Relaxed crystal structures

Cu3VTe3S (R3m), relaxed in r2SCAN:
{"group": "R3m", "cell": {"a": 8.054, "c": 10.308}, "sites": [["Cu", "9b", 0.1599, 0.8401, 0], ["V", "3a", 0, 0, 0.1677], ["Te", "9b", 0.1727, 0.8273, 0.2496], ["S", "3a", 0, 0, 0.9538]]}

CuGaTe2 (C222), relaxed in r2SCAN:
{"group": "C222", "cell": {"a": 18.029, "b": 6.036, "c": 6.026}, "sites": [["Cu", "2a", 0, 0, 0], ["Cu", "4f", 0.1676, 0, 0.5], ["Ga", "2c", 0.5, 0, 0.5], ["Ga", "4e", 0.3341, 0, 0], ["Te", "8l", 0.0835, 0.2368, 0.2524], ["Te", "4k", 0.25, 0.25, 0.7403]]}

Cu2Ga2Te3Se (C2), relaxed in r2SCAN:
{"group": "I2", "cell": {"a": 11.782, "b": 5.934, "c": 5.922, "beta": 89.6}, "sites": [["Cu", "4c", 0.8809, 0.012, 0.7628], ["Ga", "4c", 0.8785, 0.4874, 0.2392], ["Se", "2a", 0, 0.2449, 0], ["Te", "2b", 0, 0.7566, 0.5], ["Te", "4c", 0.7497, 0.2483, 0.513]]}

Cu2ZnGa2Te5 (C2), relaxed in r2SCAN:
{"group": "I2", "cell": {"a": 9.566, "b": 6.044, "c": 9.547, "beta": 90.11}, "sites": [["Zn", "2a", 0, 0, 0], ["Cu", "4c", 0.3998, -0.0227, 0.1986], ["Ga", "4c", 0.8001, -0.0252, 0.4048], ["Te", "4c", 0.2039, 0.2312, 0.1088], ["Te", "4c", 0.9052, 0.7254, 0.2002], ["Te", "2b", 0, 0.2385, 0.5]]}

Cu2CdGa2Te5 (C2), relaxed in r2SCAN:
{"group": "I2", "cell": {"a": 9.749, "b": 6.14, "c": 9.62, "beta": 90.55}, "sites": [["Cd", "2a", 0, 0, 0], ["Cu", "4c", 0.4003, 0.9761, 0.1949], ["Ga", "4c", 0.8038, 0.9735, 0.4052], ["Te", "4c", 0.2138, 0.2458, 0.1145], ["Te", "4c", 0.8993, 0.7092, 0.2082], ["Te", "2b", 0, 0.2371, 0.5]]}

Cu2GaAlTe4 (I-42m), relaxed in r2SCAN:
{"group": "I-42m", "cell": {"a": 6.01, "c": 12.113}, "sites": [["Ga", "2a", 0, 0, 0], ["Al", "2b", 0, 0, 0.5], ["Cu", "4d", 0, 0.5, 0.25], ["Te", "8i", 0.2506, 0.2506, 0.1314]]}
